Relaxed point defects in LiBiO3 (C2/m)

Each is one defect in a periodic cell, named by the atoms that it adds and removes. Nearby atoms may have rearranged, and its site needn't be the most stable one. Unless it was free, the lattice is the bulk crystal's, which may come from another functional.

Bi in place of one Li atom (Bi13Li11O36, charge +3, atomic moments summing to 0.9 μB), loosely relaxed in r2SCAN:
60
Lattice="0 -9.5177 0 8.3843 -4.7588 0.0223 -4.3093 0 9.6429" pbc="T T T"
O 6.599 -11.153 1.093
O 3.521 -9.52 1.125
O 6.6 -7.884 1.075
O 3.785 -6.435 1.071
O 0.782 -4.753 1.145
O 3.773 -3.088 1.064
O 1.137 -7.691 1.236
O 1.13 -1.824 1.217
O 6.181 -4.766 1.384
Bi -0.004 -9.515 1.483
Li 5.667 -9.514 1.717
Li 2.876 -4.764 1.685
Li 3.374 -9.512 3.195
Li 0.559 -4.749 3.176
Li 5.999 -4.756 3.392
O -0.203 -9.514 3.628
O 5.441 -9.513 3.649
O 2.631 -4.758 3.626
O 5.2 -12.558 3.654
O 5.201 -6.471 3.667
O -0.355 -6.44 3.723
O -0.361 -3.068 3.724
O 2.373 -11.134 3.754
O 2.375 -7.894 3.756
Bi 3.427 -12.657 4.788
Bi 6.204 -11.122 4.831
Bi 6.204 -7.911 4.84
Bi 3.426 -6.375 4.796
Bi 0.633 -7.852 4.936
Bi 0.63 -1.659 4.936
O -1.204 -7.886 5.938
O 4.25 -4.757 5.925
O 4.417 -11.198 5.955
O 1.369 -9.516 6.028
O 4.413 -7.84 5.96
O 1.689 -6.404 6.026
O -1.382 -4.761 5.993
O 1.691 -3.109 6.021
O -1.2 -1.636 5.952
Li -2.135 -9.519 6.449
Li 3.509 -9.524 6.393
Li 0.72 -4.756 6.474
Li 3.976 -4.752 7.786
Li -1.636 -4.76 7.907
Li 1.253 -9.516 7.953
O 0.353 -11.187 8.445
O 3.311 -9.524 8.39
O 0.341 -7.844 8.436
O -2.389 -9.514 8.497
O -2.535 -6.456 8.481
O 0.584 -4.754 8.481
O -2.533 -3.059 8.465
O 3.252 -12.898 8.936
O 3.247 -6.145 8.904
Bi -1.445 -7.905 9.537
Bi -1.447 -1.611 9.529
Bi 4.081 -11.078 9.623
Bi 4.082 -7.956 9.604
Bi 1.263 -6.393 9.639
Bi 1.263 -12.643 9.656

One interstitial Li atom (Bi32Li33O96, charge +1), relaxed in r2SCAN:
161
Lattice="9.0244 -9.5177 4.8511 -9.0244 -9.5177 -4.8511 13.3337 0 -4.7917" pbc="T T T"
O 5.309 -11.122 -8.519
O 5.328 -7.843 -8.521
O 2.31 -9.495 -8.421
Li 4.403 -9.475 -7.951
Li -3.511 -9.527 -6.511
Li 2.1 -9.521 -6.459
Li 7.67 -9.538 -6.489
O 6.965 -14.289 -5.993
O 1.161 -11.185 -5.961
O -1.419 -9.526 -6.027
O 4.175 -9.529 -6.004
O 9.761 -9.539 -5.983
O 1.165 -7.873 -5.95
O 7.004 -4.774 -6.031
O 9.546 -15.946 -5.934
O 3.969 -12.65 -5.932
O 9.541 -12.64 -5.903
O 6.754 -11.187 -5.916
O 6.753 -7.89 -5.918
O 9.519 -6.478 -5.945
O 3.961 -6.416 -5.927
O 9.65 -3.103 -5.885
Bi 10.546 -17.418 -4.805
Bi 7.743 -15.902 -4.82
Bi 2.155 -12.682 -4.839
Bi 7.74 -12.682 -4.794
Bi -0.64 -11.146 -4.843
Bi 4.947 -11.143 -4.817
Bi 10.535 -11.145 -4.792
Bi -0.633 -7.933 -4.839
Bi 4.95 -7.924 -4.816
Bi 10.531 -7.931 -4.796
Bi 2.161 -6.39 -4.824
Bi 7.739 -6.387 -4.812
Bi 7.756 -3.168 -4.846
Bi 13.355 -3.145 -4.692
Bi 10.527 -1.591 -4.671
O 8.741 -17.397 -3.701
O 5.945 -15.952 -3.705
O 11.537 -15.924 -3.692
O 0.357 -12.634 -3.725
O 5.929 -12.643 -3.696
O 11.536 -12.632 -3.678
O -2.444 -11.169 -3.734
O 3.139 -11.18 -3.722
O 8.731 -11.177 -3.679
O 14.319 -11.173 -3.67
O -5.446 -9.509 -3.664
O 0.136 -9.539 -3.652
O -2.422 -7.853 -3.7
O 3.15 -7.882 -3.709
O 8.736 -7.864 -3.679
O 14.295 -7.856 -3.691
O 0.379 -6.477 -3.694
O 5.937 -6.411 -3.711
O 11.509 -6.384 -3.727
O 5.956 -3.135 -3.724
O 8.693 -1.675 -3.668
O 2.931 -14.287 -3.641
O 8.522 -14.297 -3.621
O 14.113 -14.274 -3.609
O 5.721 -9.528 -3.629
O 11.316 -9.523 -3.608
O 2.891 -4.775 -3.599
O 8.534 -4.764 -3.648
O 14.099 -4.785 -3.58
O 11.549 -3.086 -3.593
Li -0.568 -14.28 -3.162
Li 5.016 -14.309 -3.171
Li -3.352 -9.517 -3.158
Li 7.796 -9.513 -3.178
Li -0.496 -4.89 -3.192
Li 10.618 -14.279 -3.112
Li 16.201 -14.26 -3.145
Li 2.227 -9.532 -3.144
Li 13.406 -9.521 -3.119
Li 5.019 -4.766 -3.135
Li 10.609 -4.761 -3.112
Li 16.209 -4.754 -3.098
Li -2.87 -14.284 -1.677
Li 2.711 -14.278 -1.684
Li 8.309 -14.285 -1.672
Li -0.085 -9.522 -1.685
Li 5.491 -9.481 -1.682
Li -2.946 -4.879 -1.654
Li 8.302 -4.768 -1.668
Li 13.903 -14.285 -1.644
Li 11.127 -9.525 -1.645
Li 16.701 -9.532 -1.623
Li 13.904 -4.797 -1.609
Li 2.719 -4.748 -1.634
O -0.767 -14.283 -1.197
O 4.822 -14.305 -1.2
O 7.371 -12.612 -1.185
O 2.009 -9.511 -1.176
O 7.583 -9.495 -1.216
O 13.202 -9.548 -1.152
O 4.807 -4.761 -1.171
O 10.399 -4.782 -1.162
O -0.799 -4.68 -1.204
O 4.627 -17.381 -1.084
O 1.812 -15.931 -1.121
O 7.409 -15.91 -1.062
O 10.384 -14.284 -1.131
O 1.814 -12.622 -1.1
O -0.998 -11.176 -1.115
O 10.224 -11.204 -1.119
O 15.783 -11.192 -1.091
O 4.587 -11.131 -1.116
O 18.819 -9.553 -1.105
O -1.011 -7.859 -1.138
O 10.184 -7.888 -1.076
O 15.775 -7.89 -1.075
O 4.569 -7.85 -1.105
O 1.784 -6.392 -1.108
O 7.378 -6.414 -1.094
O 12.973 -6.444 -1.084
O 1.774 -3.1 -1.084
O 7.386 -3.124 -1.097
O 4.599 -1.666 -1.118
O 12.962 -12.661 -1.046
Bi 5.565 -12.666 -0.084
Bi 8.391 -11.108 -0.118
Bi 2.81 -17.416 -0.003
Bi 0.011 -15.886 -0.007
Bi 5.61 -15.884 0.039
Bi -0.001 -12.67 -0.005
Bi 13.97 -11.157 0.037
Bi 2.782 -11.113 0.018
Bi 2.775 -7.899 0.017
Bi 8.375 -7.9 0.021
Bi 13.973 -7.933 0.035
Bi -0.023 -6.364 -0.03
Bi 5.574 -6.371 0.019
Bi 11.179 -6.385 0.035
Bi 5.587 -3.154 0.017
Bi 2.806 -1.595 -0.008
Bi 11.16 -12.689 0.072
O 3.8 -15.902 1.114
O 3.815 -12.611 1.102
O 9.261 -12.618 1.109
O 6.62 -11.227 1.1
O 6.566 -7.887 1.117
O 3.77 -6.406 1.127
O 9.372 -6.421 1.144
O 3.775 -3.096 1.118
O 6.387 -14.202 1.212
O 12.151 -11.185 1.158
O 9.125 -9.552 1.17
O 3.566 -9.511 1.202
O 14.74 -9.546 1.224
O 12.174 -7.879 1.152
O 6.352 -4.765 1.209
Li 5.669 -9.545 1.693
Li 11.243 -9.523 1.693
Li 16.817 -9.517 1.713
Li 7.346 -12.363 2.419
Li 8.945 -9.542 3.167
O 11.047 -9.511 3.66
O 8.048 -7.891 3.749
O 7.997 -11.224 3.763

One Li vacancy (Bi32Li31O96, charge -1), loosely relaxed in r2SCAN:
159
Lattice="9.0244 -9.5177 4.8511 -9.0244 -9.5177 -4.8511 13.3337 0 -4.7917" pbc="T T T"
O 5.338 -11.192 -8.549
O 2.061 -9.516 -8.48
O 5.34 -7.835 -8.542
Li 6.04 -9.525 -7.207
Li -3.536 -9.52 -6.552
Li 2.185 -9.52 -6.566
O -1.461 -9.517 -6.058
O 9.484 -15.922 -5.95
O 6.907 -14.261 -6.041
O 1.114 -11.157 -5.952
O 4.216 -9.52 -5.967
O 9.858 -9.518 -6.017
O 6.905 -4.778 -6.041
O 3.897 -12.629 -5.898
O 9.499 -12.617 -5.941
O 6.6 -11.181 -5.945
O 1.119 -7.885 -5.944
O 6.606 -7.864 -5.938
O 3.896 -6.412 -5.903
O 9.497 -6.426 -5.946
O 9.487 -3.12 -5.945
Bi 7.675 -12.627 -4.87
Bi -0.7 -11.122 -4.856
Bi -0.699 -7.912 -4.855
Bi 7.675 -6.408 -4.869
Bi 10.461 -17.429 -4.831
Bi 7.678 -15.859 -4.842
Bi 13.278 -15.923 -4.775
Bi 2.082 -12.671 -4.846
Bi 13.275 -12.694 -4.807
Bi 10.497 -11.122 -4.814
Bi 10.498 -7.915 -4.814
Bi 2.084 -6.363 -4.845
Bi 13.276 -6.341 -4.805
Bi 7.677 -3.177 -4.844
Bi 13.279 -3.112 -4.775
Bi 10.461 -1.605 -4.831
Bi 4.876 -11.134 -4.742
Bi 4.877 -7.903 -4.744
O -2.517 -11.14 -3.77
O -2.513 -7.886 -3.762
O 8.649 -17.35 -3.723
O 5.87 -15.911 -3.74
O 11.455 -15.932 -3.703
O 2.856 -14.281 -3.653
O 8.447 -14.246 -3.664
O 0.279 -12.627 -3.737
O 5.905 -12.635 -3.681
O 11.47 -12.631 -3.697
O 3.046 -11.176 -3.689
O 8.678 -11.162 -3.726
O 14.262 -11.176 -3.7
O -5.61 -9.516 -3.741
O 0.068 -9.517 -3.656
O 3.051 -7.852 -3.683
O 8.682 -7.866 -3.72
O 14.266 -7.852 -3.693
O 0.277 -6.401 -3.741
O 5.903 -6.395 -3.686
O 11.467 -6.397 -3.702
O 2.856 -4.751 -3.653
O 8.449 -4.786 -3.664
O 5.873 -3.118 -3.734
O 11.458 -3.094 -3.698
O 8.644 -1.678 -3.731
O 14.05 -14.287 -3.609
O 5.656 -9.517 -3.553
O 11.28 -9.517 -3.605
O 14.052 -4.745 -3.609
Li -0.623 -14.289 -3.161
Li 4.96 -14.273 -3.167
Li 10.536 -14.277 -3.164
Li 16.138 -14.294 -3.152
Li 2.136 -9.515 -3.163
Li 7.731 -9.515 -3.207
Li 13.341 -9.516 -3.152
Li 4.96 -4.758 -3.168
Li 10.536 -4.752 -3.164
Li -0.623 -4.742 -3.16
Li 16.139 -4.736 -3.152
Li -3.539 -9.515 -3.144
Li -2.916 -14.273 -1.693
Li 2.657 -14.281 -1.691
Li 8.244 -14.267 -1.696
Li -0.161 -9.52 -1.689
Li 11.058 -9.521 -1.669
Li 16.636 -9.521 -1.65
Li -2.916 -4.768 -1.692
Li 2.657 -4.759 -1.691
Li 8.244 -4.772 -1.696
Li 13.845 -14.296 -1.645
Li 5.478 -9.52 -1.626
Li 13.845 -4.743 -1.645
O 4.575 -17.383 -1.169
O 1.714 -15.922 -1.177
O -0.827 -14.308 -1.192
O 4.767 -14.275 -1.205
O 10.335 -14.273 -1.191
O 1.951 -9.518 -1.199
O 7.558 -9.518 -1.195
O 13.145 -9.519 -1.181
O 18.702 -9.518 -1.189
O 4.767 -4.763 -1.205
O 10.335 -4.764 -1.192
O -0.828 -4.731 -1.191
O 1.717 -3.121 -1.171
O 4.572 -1.66 -1.177
O 7.343 -15.927 -1.123
O 1.752 -12.641 -1.118
O 7.333 -12.624 -1.109
O 12.925 -12.632 -1.103
O -1.031 -11.205 -1.137
O 4.537 -11.172 -1.119
O 10.132 -11.161 -1.11
O 15.714 -11.187 -1.111
O 4.54 -7.87 -1.113
O 10.136 -7.881 -1.105
O 15.719 -7.857 -1.103
O -1.026 -7.838 -1.129
O 1.749 -6.401 -1.122
O 7.331 -6.417 -1.115
O 12.923 -6.41 -1.109
O 7.345 -3.113 -1.119
Bi 2.747 -17.42 -0.11
Bi 2.747 -1.614 -0.113
Bi 5.54 -15.889 -0.014
Bi 5.529 -12.67 -0.003
Bi 11.116 -12.668 -0.003
Bi 2.729 -11.128 -0.015
Bi 8.324 -11.125 -0.002
Bi 13.92 -11.13 0.007
Bi 2.73 -7.907 -0.015
Bi 8.325 -7.909 -0.002
Bi 13.921 -7.906 0.007
Bi 5.529 -6.365 -0.003
Bi 11.118 -6.367 -0.004
Bi 5.54 -3.147 -0.015
O 3.728 -15.921 1.041
O 3.731 -3.108 1.044
O 3.723 -12.627 1.102
O 9.316 -12.619 1.108
O 6.516 -11.161 1.1
O 12.109 -11.163 1.106
O 6.519 -7.866 1.106
O 12.113 -7.865 1.111
O 3.721 -6.401 1.097
O 9.314 -6.409 1.102
O 6.311 -14.276 1.184
O 3.504 -9.517 1.172
O 9.088 -9.516 1.193
O 14.701 -9.517 1.19
O 6.311 -4.758 1.184
Li 11.169 -9.514 1.623
Li 5.597 -9.515 1.665
Li 16.812 -9.515 1.681
Li 8.907 -9.519 3.195
O 10.983 -9.517 3.553
O 7.968 -11.164 3.721
O 7.97 -7.877 3.726
